Relaxed crystal structures

CoGaGe (Pnma), relaxed in r2SCAN:
{"group": "Pnma", "cell": {"a": 5.833, "b": 3.531, "c": 7.914}, "sites": [["Ga", "4c", 0.0287, 0.25, 0.1679], ["Ge", "4c", 0.1639, 0.25, 0.5425], ["Co", "4c", 0.2808, 0.25, 0.8344]]}

CoAlSi (Pnma), relaxed in r2SCAN:
{"group": "Pnma", "cell": {"a": 7.768, "b": 3.854, "c": 5.439}, "sites": [["Co", "4c", 0.121, 0.25, 0.2643], ["Si", "4c", 0.3718, 0.25, 0.0063], ["Al", "4c", 0.3725, 0.25, 0.5036]]}

CoBeP (Pnma), relaxed in r2SCAN:
{"group": "Pnma", "cell": {"a": 7.561, "b": 3.379, "c": 5.098}, "sites": [["Co", "4c", 0.0938, 0.25, 0.3409], ["P", "4c", 0.3142, 0.25, 0.0848], ["Be", "4c", 0.3863, 0.25, 0.5159]]}

CoBeSi (Pnma), relaxed in r2SCAN:
{"group": "Pnma", "cell": {"a": 7.832, "b": 3.652, "c": 4.543}, "sites": [["Co", "4c", 0.0823, 0.25, 0.3729], ["Si", "4c", 0.2983, 0.25, 0.0764], ["Be", "4c", 0.4137, 0.25, 0.5652]]}

MgCoP (Pnma), relaxed in r2SCAN:
{"group": "Pnma", "cell": {"a": 6.211, "b": 3.77, "c": 6.654}, "sites": [["Mg", "4c", 0.0074, 0.25, 0.1796], ["Co", "4c", 0.1477, 0.25, 0.5591], ["P", "4c", 0.2904, 0.25, 0.881]]}

LiCoP (Pnma), relaxed in r2SCAN:
{"group": "Pnma", "cell": {"a": 6.274, "b": 3.616, "c": 6.234}, "sites": [["Li", "4c", 0.0087, 0.25, 0.1604], ["Co", "4c", 0.1369, 0.25, 0.5538], ["P", "4c", 0.294, 0.25, 0.8695]]}
